Relaxed structures from a DFT study of InMe3 adsorbed on bare Rh(111)

They can include metastable forms and reference structures, such as a clean host or a free molecule. Learned potentials proposed many of the starting structures, and made any amorphous part.

A slab (C3H9InRh64), relaxed in r2SCAN+rVV10 with the first 32 atoms held:
77
Lattice="10.7142 0 0 -5.3571 9.2788 0 0 0 27" pbc="T T F"
Rh 0 1.546 5
Rh 2.679 1.546 5
Rh 5.357 1.546 5
Rh 8.036 1.546 5
Rh -1.339 3.866 5
Rh 1.339 3.866 5
Rh 4.018 3.866 5
Rh 6.696 3.866 5
Rh -2.679 6.186 5
Rh 0 6.186 5
Rh 2.679 6.186 5
Rh 5.357 6.186 5
Rh -4.018 8.506 5
Rh -1.339 8.506 5
Rh 1.339 8.506 5
Rh 4.018 8.506 5
Rh 1.339 0.773 7.187
Rh 4.018 0.773 7.187
Rh 6.696 0.773 7.187
Rh 9.375 0.773 7.187
Rh 0 3.093 7.187
Rh 2.679 3.093 7.187
Rh 5.357 3.093 7.187
Rh 8.036 3.093 7.187
Rh -1.339 5.413 7.187
Rh 1.339 5.413 7.187
Rh 4.018 5.413 7.187
Rh 6.696 5.413 7.187
Rh -2.679 7.732 7.187
Rh 0 7.732 7.187
Rh 2.679 7.732 7.187
Rh 5.357 7.732 7.187
Rh 5.341 0.001 9.333
Rh 8.044 0.001 9.334
Rh -1.336 2.318 9.339
Rh 4.013 2.32 9.327
Rh 0.001 4.632 9.331
Rh 2.669 4.631 9.336
Rh 8.031 4.641 9.335
Rh -4.023 6.971 9.342
Rh -1.351 6.967 9.332
Rh 1.334 6.962 9.328
Rh 4.018 6.967 9.335
Rh 0.007 0.009 9.369
Rh 1.319 2.305 9.357
Rh 6.699 2.312 9.36
Rh 5.349 4.65 9.36
Rh -2.705 9.271 9.357
Rh 5.346 1.548 11.484
Rh 2.701 1.562 11.458
Rh 8.005 1.564 11.548
Rh -1.346 3.91 11.474
Rh 1.326 3.874 11.5
Rh 4.007 3.869 11.488
Rh 6.679 3.868 11.485
Rh -2.647 6.174 11.476
Rh -0.002 6.191 11.484
Rh 2.642 6.176 11.484
Rh 5.353 6.172 11.539
Rh -1.346 8.498 11.506
Rh 1.305 8.498 11.479
Rh 3.955 8.486 11.457
Rh -0.078 1.567 11.691
Rh -4.045 8.447 11.679
H 8.202 1.615 13.371
C 9.366 1.565 13.392
H 5.479 6.321 13.362
C 5.997 7.366 13.381
In 1.708 1.007 13.707
H 9.516 0.669 14.003
H -1.121 2.462 13.979
H -3.835 7.135 13.987
H 5.275 7.941 13.971
C 1.47 0.882 15.835
H 0.728 0.12 16.074
H 1.136 1.846 16.218
H 2.421 0.619 16.296

A slab (C3H9InRh64), relaxed in r2SCAN+rVV10 with the first 32 atoms held:
77
Lattice="10.7142 0 0 -5.3571 9.2788 0 0 0 27" pbc="T T F"
Rh 0 1.546 5
Rh 2.679 1.546 5
Rh 5.357 1.546 5
Rh 8.036 1.546 5
Rh -1.339 3.866 5
Rh 1.339 3.866 5
Rh 4.018 3.866 5
Rh 6.696 3.866 5
Rh -2.679 6.186 5
Rh 0 6.186 5
Rh 2.679 6.186 5
Rh 5.357 6.186 5
Rh -4.018 8.506 5
Rh -1.339 8.506 5
Rh 1.339 8.506 5
Rh 4.018 8.506 5
Rh 1.339 0.773 7.187
Rh 4.018 0.773 7.187
Rh 6.696 0.773 7.187
Rh 9.375 0.773 7.187
Rh 0 3.093 7.187
Rh 2.679 3.093 7.187
Rh 5.357 3.093 7.187
Rh 8.036 3.093 7.187
Rh -1.339 5.413 7.187
Rh 1.339 5.413 7.187
Rh 4.018 5.413 7.187
Rh 6.696 5.413 7.187
Rh -2.679 7.732 7.187
Rh 0 7.732 7.187
Rh 2.679 7.732 7.187
Rh 5.357 7.732 7.187
Rh -0.002 0.009 9.335
Rh 5.352 0.002 9.342
Rh -1.34 2.33 9.332
Rh 1.341 2.329 9.34
Rh 4.013 2.323 9.33
Rh 6.691 2.324 9.334
Rh -2.68 4.642 9.337
Rh -1.333 6.953 9.348
Rh 1.328 6.951 9.338
Rh 4.012 6.957 9.334
Rh 6.692 6.959 9.336
Rh 2.691 0.001 9.37
Rh 8.026 0.009 9.352
Rh -0.004 4.645 9.363
Rh 2.672 4.647 9.351
Rh 5.359 4.639 9.351
Rh 0.022 1.538 11.489
Rh 5.322 1.546 11.483
Rh 8.036 1.54 11.526
Rh 2.669 1.555 11.498
Rh 4.039 3.847 11.51
Rh -1.339 3.882 11.526
Rh 1.294 3.867 11.512
Rh 6.671 3.88 11.538
Rh -2.736 6.207 11.478
Rh 2.678 6.235 11.514
Rh 5.344 6.201 11.495
Rh -4.048 8.514 11.489
Rh 1.371 8.532 11.472
Rh 4.016 8.516 11.487
Rh -0.028 6.222 11.595
Rh -1.367 8.508 11.561
C 8.013 3.092 13.152
C -0.568 7.277 13.342
H -1.182 8.247 13.426
H 8.017 2.057 13.57
H -1.8 3.598 13.573
H 7.127 3.602 13.597
In 2.704 4.631 13.65
H -1.168 6.562 13.913
H 0.357 7.52 13.873
C 2.639 4.694 15.8
H 1.869 5.397 16.115
H 2.409 3.7 16.181
H 3.608 5.019 16.179

A slab (C3H9InRh64), relaxed in r2SCAN+rVV10 with the first 32 atoms held:
77
Lattice="10.7142 0 0 -5.3571 9.2788 0 0 0 27" pbc="T T F"
Rh 0 1.546 5
Rh 2.679 1.546 5
Rh 5.357 1.546 5
Rh 8.036 1.546 5
Rh -1.339 3.866 5
Rh 1.339 3.866 5
Rh 4.018 3.866 5
Rh 6.696 3.866 5
Rh -2.679 6.186 5
Rh 0 6.186 5
Rh 2.679 6.186 5
Rh 5.357 6.186 5
Rh -4.018 8.506 5
Rh -1.339 8.506 5
Rh 1.339 8.506 5
Rh 4.018 8.506 5
Rh 1.339 0.773 7.187
Rh 4.018 0.773 7.187
Rh 6.696 0.773 7.187
Rh 9.375 0.773 7.187
Rh 0 3.093 7.187
Rh 2.679 3.093 7.187
Rh 5.357 3.093 7.187
Rh 8.036 3.093 7.187
Rh -1.339 5.413 7.187
Rh 1.339 5.413 7.187
Rh 4.018 5.413 7.187
Rh 6.696 5.413 7.187
Rh -2.679 7.732 7.187
Rh 0 7.732 7.187
Rh 2.679 7.732 7.187
Rh 5.357 7.732 7.187
Rh 0.006 0.003 9.328
Rh 2.693 0.002 9.344
Rh 5.343 -0.001 9.349
Rh -1.34 2.323 9.333
Rh 1.345 2.328 9.329
Rh 6.69 2.327 9.324
Rh 2.682 4.632 9.349
Rh 5.337 4.626 9.348
Rh 8.027 4.643 9.339
Rh -1.34 6.978 9.345
Rh 4.012 6.956 9.334
Rh 6.691 6.959 9.331
Rh 2.668 9.276 9.332
Rh 4.017 2.325 9.364
Rh 0.005 4.657 9.363
Rh 1.346 6.954 9.367
Rh -0.013 1.543 11.488
Rh 2.623 1.529 11.489
Rh 5.407 1.555 11.486
Rh 8.041 1.555 11.487
Rh 1.286 3.849 11.482
Rh -1.361 3.853 11.485
Rh 6.701 3.864 11.497
Rh -2.725 6.174 11.474
Rh 5.38 6.202 11.464
Rh -4.03 8.509 11.49
Rh 1.379 8.533 11.474
Rh 4.028 8.523 11.476
Rh -0.039 6.178 11.557
Rh 2.674 6.189 11.55
Rh -1.333 8.492 11.635
Rh 3.983 3.904 11.7
C 3.388 5.019 13.396
H 2.903 6.076 13.374
H -0.219 6.406 13.408
C -0.674 7.466 13.355
In 4.05 1.873 13.663
H -1.588 7.345 13.944
H 0.057 8.08 13.89
H 2.663 4.46 13.998
H 4.292 5.222 13.978
C 3.951 1.925 15.807
H 2.918 2.088 16.115
H 4.305 0.977 16.21
H 4.579 2.735 16.176

A slab (C3H9InRh64), relaxed in r2SCAN+rVV10 with the first 32 atoms held:
77
Lattice="10.7142 0 0 -5.3571 9.2788 0 0 0 27" pbc="T T F"
Rh 0 1.546 5
Rh 2.679 1.546 5
Rh 5.357 1.546 5
Rh 8.036 1.546 5
Rh -1.339 3.866 5
Rh 1.339 3.866 5
Rh 4.018 3.866 5
Rh 6.696 3.866 5
Rh -2.679 6.186 5
Rh 0 6.186 5
Rh 2.679 6.186 5
Rh 5.357 6.186 5
Rh -4.018 8.506 5
Rh -1.339 8.506 5
Rh 1.339 8.506 5
Rh 4.018 8.506 5
Rh 1.339 0.773 7.187
Rh 4.018 0.773 7.187
Rh 6.696 0.773 7.187
Rh 9.375 0.773 7.187
Rh 0 3.093 7.187
Rh 2.679 3.093 7.187
Rh 5.357 3.093 7.187
Rh 8.036 3.093 7.187
Rh -1.339 5.413 7.187
Rh 1.339 5.413 7.187
Rh 4.018 5.413 7.187
Rh 6.696 5.413 7.187
Rh -2.679 7.732 7.187
Rh 0 7.732 7.187
Rh 2.679 7.732 7.187
Rh 5.357 7.732 7.187
Rh 5.354 0 9.331
Rh 8.034 0 9.335
Rh 10.708 0.006 9.333
Rh 1.327 2.331 9.341
Rh 4.011 2.324 9.336
Rh 6.695 2.325 9.33
Rh -2.676 4.639 9.332
Rh 2.667 4.64 9.339
Rh -4.014 6.962 9.341
Rh -1.333 6.955 9.348
Rh 4.008 6.966 9.344
Rh 2.678 0.009 9.36
Rh -1.339 2.327 9.351
Rh 0.005 4.639 9.365
Rh 5.351 4.634 9.361
Rh 1.326 6.955 9.351
Rh 0.002 1.52 11.51
Rh 2.677 1.536 11.532
Rh 5.374 1.534 11.484
Rh 7.987 1.53 11.507
Rh -1.357 3.91 11.509
Rh 1.329 3.887 11.538
Rh 4.031 3.879 11.532
Rh 6.683 3.876 11.494
Rh -2.693 6.192 11.492
Rh 2.683 6.224 11.485
Rh 5.356 6.198 11.493
Rh -4.031 8.508 11.493
Rh -1.352 8.516 11.484
Rh 1.332 8.513 11.485
Rh 4.017 8.504 11.497
Rh -0.01 6.205 11.626
C 2.704 3.112 13.161
H 2.702 2.076 13.574
H 1.826 3.629 13.608
H 3.608 3.612 13.584
In 9.3 2.266 13.652
C -0.001 6.362 13.691
H -0.107 7.408 13.988
H -0.839 5.78 14.085
H 0.946 5.971 14.074
C -1.3 2.394 15.795
H -0.283 2.173 16.114
H -1.573 3.402 16.104
H 8.726 1.674 16.235

A slab (C3H9InRh64), relaxed in r2SCAN+rVV10 with the first 32 atoms held:
77
Lattice="10.7142 0 0 -5.3571 9.2788 0 0 0 27" pbc="T T F"
Rh 0 1.546 5
Rh 2.679 1.546 5
Rh 5.357 1.546 5
Rh 8.036 1.546 5
Rh -1.339 3.866 5
Rh 1.339 3.866 5
Rh 4.018 3.866 5
Rh 6.696 3.866 5
Rh -2.679 6.186 5
Rh 0 6.186 5
Rh 2.679 6.186 5
Rh 5.357 6.186 5
Rh -4.018 8.506 5
Rh -1.339 8.506 5
Rh 1.339 8.506 5
Rh 4.018 8.506 5
Rh 1.339 0.773 7.187
Rh 4.018 0.773 7.187
Rh 6.696 0.773 7.187
Rh 9.375 0.773 7.187
Rh 0 3.093 7.187
Rh 2.679 3.093 7.187
Rh 5.357 3.093 7.187
Rh 8.036 3.093 7.187
Rh -1.339 5.413 7.187
Rh 1.339 5.413 7.187
Rh 4.018 5.413 7.187
Rh 6.696 5.413 7.187
Rh -2.679 7.732 7.187
Rh 0 7.732 7.187
Rh 2.679 7.732 7.187
Rh 5.357 7.732 7.187
Rh 0.004 0.003 9.341
Rh 8.025 0.007 9.344
Rh 4.015 2.32 9.331
Rh 6.695 2.32 9.335
Rh 9.369 2.325 9.333
Rh 2.672 4.644 9.336
Rh 5.356 4.645 9.331
Rh -0.012 4.65 9.341
Rh -4.015 6.958 9.332
Rh 1.328 6.959 9.339
Rh -2.672 9.274 9.348
Rh 1.339 2.329 9.36
Rh -2.678 4.646 9.351
Rh -1.335 6.959 9.365
Rh 4.012 6.954 9.361
Rh -0.013 9.274 9.351
Rh -0.013 1.548 11.493
Rh 8.035 1.545 11.497
Rh 2.666 1.557 11.484
Rh 5.35 1.554 11.485
Rh -1.337 3.839 11.51
Rh 6.648 3.85 11.507
Rh 1.338 3.856 11.532
Rh 4.035 3.853 11.484
Rh -2.696 6.23 11.509
Rh -0.01 6.206 11.537
Rh 2.691 6.199 11.532
Rh 5.343 6.195 11.494
Rh -4.032 8.511 11.492
Rh 1.344 8.543 11.485
Rh 4.017 8.517 11.492
Rh -1.349 8.524 11.626
C 1.364 5.433 13.161
H 1.361 4.396 13.574
H 0.484 5.948 13.606
H 2.266 5.933 13.588
In 7.961 4.586 13.652
C -1.324 8.672 13.692
H 3.931 0.439 13.993
H -2.161 8.092 14.09
H -0.376 8.278 14.069
C -2.638 4.726 15.794
H -1.592 4.787 16.093
H -3.166 5.622 16.119
H 7.617 3.845 16.238

A slab (C3H9InRh64), relaxed in r2SCAN+rVV10 with the first 32 atoms held:
77
Lattice="10.7142 0 0 -5.3571 9.2788 0 0 0 27" pbc="T T F"
Rh 0 1.546 5
Rh 2.679 1.546 5
Rh 5.357 1.546 5
Rh 8.036 1.546 5
Rh -1.339 3.866 5
Rh 1.339 3.866 5
Rh 4.018 3.866 5
Rh 6.696 3.866 5
Rh -2.679 6.186 5
Rh 0 6.186 5
Rh 2.679 6.186 5
Rh 5.357 6.186 5
Rh -4.018 8.506 5
Rh -1.339 8.506 5
Rh 1.339 8.506 5
Rh 4.018 8.506 5
Rh 1.339 0.773 7.187
Rh 4.018 0.773 7.187
Rh 6.696 0.773 7.187
Rh 9.375 0.773 7.187
Rh 0 3.093 7.187
Rh 2.679 3.093 7.187
Rh 5.357 3.093 7.187
Rh 8.036 3.093 7.187
Rh -1.339 5.413 7.187
Rh 1.339 5.413 7.187
Rh 4.018 5.413 7.187
Rh 6.696 5.413 7.187
Rh -2.679 7.732 7.187
Rh 0 7.732 7.187
Rh 2.679 7.732 7.187
Rh 5.357 7.732 7.187
Rh -0.001 0.003 9.325
Rh 5.352 0 9.325
Rh 1.337 2.325 9.339
Rh 4.014 2.322 9.336
Rh 6.696 2.32 9.337
Rh -2.681 4.643 9.332
Rh 2.672 4.644 9.334
Rh -1.34 6.958 9.337
Rh 4.01 6.962 9.34
Rh 2.677 9.274 9.34
Rh 2.679 0.01 9.359
Rh -1.343 2.328 9.357
Rh 0.005 4.641 9.353
Rh 5.344 4.638 9.358
Rh -4.014 6.955 9.35
Rh 1.333 6.957 9.364
Rh -0.03 1.534 11.483
Rh 2.674 1.529 11.529
Rh 5.383 1.535 11.484
Rh 8.029 1.552 11.504
Rh -1.349 3.849 11.528
Rh 1.345 3.86 11.53
Rh 4.031 3.874 11.528
Rh 6.667 3.851 11.483
Rh -2.704 6.199 11.535
Rh 0 6.197 11.541
Rh 2.679 6.189 11.51
Rh 5.355 6.189 11.501
Rh -4.023 8.509 11.487
Rh -1.347 8.536 11.485
Rh 1.3 8.528 11.509
Rh 4.054 8.521 11.505
C 2.662 3.086 13.157
C -1.395 5.415 13.157
H 2.668 2.05 13.574
H 1.78 3.596 13.607
H 3.564 3.596 13.57
H -1.402 4.378 13.57
H -2.293 5.922 13.585
H -0.511 5.926 13.601
In 2.699 7.812 13.652
C 2.656 7.768 15.802
H 2.9 6.764 16.148
H 1.661 8.045 16.149
H 3.388 8.475 16.188

A slab (C3H9InRh64), relaxed in rev-vdW-DF2 with the first 32 atoms held:
77
Lattice="10.7806 0 0 -5.3903 9.3363 0 0 0 27.1674" pbc="T T F"
Rh 0 1.556 5.031
Rh 2.696 1.556 5.031
Rh 5.39 1.556 5.031
Rh 8.086 1.556 5.031
Rh -1.347 3.89 5.031
Rh 1.347 3.89 5.031
Rh 4.043 3.89 5.031
Rh 6.737 3.89 5.031
Rh -2.696 6.224 5.031
Rh 0 6.224 5.031
Rh 2.696 6.224 5.031
Rh 5.39 6.224 5.031
Rh -4.043 8.559 5.031
Rh -1.347 8.559 5.031
Rh 1.347 8.559 5.031
Rh 4.043 8.559 5.031
Rh 1.347 0.778 7.232
Rh 4.043 0.778 7.232
Rh 6.737 0.778 7.232
Rh 9.433 0.778 7.232
Rh 0 3.112 7.232
Rh 2.696 3.112 7.232
Rh 5.39 3.112 7.232
Rh 8.086 3.112 7.232
Rh -1.347 5.447 7.232
Rh 1.347 5.447 7.232
Rh 4.043 5.447 7.232
Rh 6.738 5.447 7.232
Rh -2.696 7.78 7.232
Rh 0 7.78 7.232
Rh 2.696 7.78 7.232
Rh 5.39 7.78 7.232
Rh -0.002 0.004 9.386
Rh 2.694 0.011 9.415
Rh 5.385 0.001 9.386
Rh -1.353 2.342 9.414
Rh 1.344 2.34 9.399
Rh 4.038 2.337 9.397
Rh 6.736 2.335 9.396
Rh 0.004 4.669 9.413
Rh 2.688 4.673 9.395
Rh 5.377 4.668 9.415
Rh 8.081 4.672 9.393
Rh -4.04 6.999 9.41
Rh -1.349 7.002 9.398
Rh 1.34 7.001 9.422
Rh 4.035 7.005 9.4
Rh 2.692 9.333 9.4
Rh -0.03 1.545 11.555
Rh 2.69 1.54 11.599
Rh 5.414 1.546 11.556
Rh 8.078 1.563 11.575
Rh -1.358 3.874 11.598
Rh 1.353 3.885 11.6
Rh 4.055 3.898 11.598
Rh 6.708 3.876 11.556
Rh -2.721 6.237 11.605
Rh -0.002 6.235 11.61
Rh 2.695 6.228 11.58
Rh 5.389 6.227 11.573
Rh -4.048 8.562 11.559
Rh -1.356 8.589 11.557
Rh 1.309 8.581 11.58
Rh 4.076 8.574 11.576
C 2.681 3.104 13.236
C -1.403 5.446 13.236
H 2.686 2.062 13.658
H 1.792 3.617 13.687
H 3.587 3.618 13.657
H -1.41 4.405 13.658
H -2.305 5.959 13.668
H -0.512 5.962 13.68
In 2.719 7.862 13.748
C 2.672 7.815 15.915
H 2.134 6.917 16.243
H 3.702 7.792 16.291
H 2.159 8.714 16.278

A slab (C3H9InRh64), relaxed in vdW-DF2 with the first 32 atoms held:
77
Lattice="11.1738 0 0 -5.5869 9.6768 0 0 0 28.1583" pbc="T T F"
Rh 0 1.612 5.215
Rh 2.794 1.612 5.215
Rh 5.587 1.612 5.215
Rh 8.381 1.612 5.215
Rh -1.396 4.032 5.215
Rh 1.396 4.032 5.215
Rh 4.19 4.032 5.215
Rh 6.983 4.032 5.215
Rh -2.794 6.451 5.215
Rh 0 6.451 5.215
Rh 2.794 6.451 5.215
Rh 5.587 6.451 5.215
Rh -4.19 8.871 5.215
Rh -1.396 8.871 5.215
Rh 1.396 8.871 5.215
Rh 4.19 8.871 5.215
Rh 1.396 0.806 7.495
Rh 4.19 0.806 7.495
Rh 6.983 0.806 7.495
Rh 9.777 0.806 7.495
Rh 0 3.226 7.495
Rh 2.794 3.226 7.495
Rh 5.587 3.226 7.495
Rh 8.381 3.226 7.495
Rh -1.396 5.645 7.495
Rh 1.396 5.645 7.495
Rh 4.19 5.645 7.495
Rh 6.983 5.645 7.495
Rh -2.794 8.064 7.495
Rh 0 8.064 7.495
Rh 2.794 8.064 7.495
Rh 5.587 8.064 7.495
Rh 0 0 9.733
Rh 2.785 0.002 9.738
Rh -1.402 2.427 9.735
Rh 4.181 2.424 9.733
Rh 6.986 2.425 9.736
Rh 0.007 4.839 9.749
Rh 2.773 4.835 9.744
Rh 5.577 4.846 9.736
Rh -2.79 4.86 9.75
Rh 1.39 7.258 9.745
Rh 4.185 7.258 9.749
Rh -0.009 9.671 9.728
Rh 2.789 9.672 9.745
Rh 1.39 2.438 9.752
Rh -1.408 7.244 9.754
Rh -4.185 7.252 9.752
Rh -0.013 1.618 11.971
Rh 2.791 1.62 11.977
Rh 5.581 1.622 11.983
Rh 8.367 1.624 11.991
Rh -1.41 4.034 11.97
Rh 4.183 4.029 11.975
Rh 6.971 4.036 11.973
Rh 2.783 6.418 11.998
Rh 5.583 6.449 11.988
Rh -0.016 6.455 11.982
Rh -4.197 8.877 11.977
Rh -1.414 8.88 11.974
Rh 1.349 8.901 12.019
Rh 4.219 8.895 12.027
Rh 1.386 4.029 12.219
Rh -2.802 6.457 12.216
In 2.787 8.087 14.238
C 1.326 3.998 14.348
C -2.793 6.451 14.344
H 0.819 3.087 14.665
H 2.354 4.011 14.713
H 0.78 4.877 14.695
H -1.911 5.905 14.681
H 7.471 5.957 14.687
H -2.762 7.485 14.688
C 2.732 7.918 16.459
H 2.609 6.865 16.708
H 1.89 8.502 16.826
H 3.669 8.301 16.857
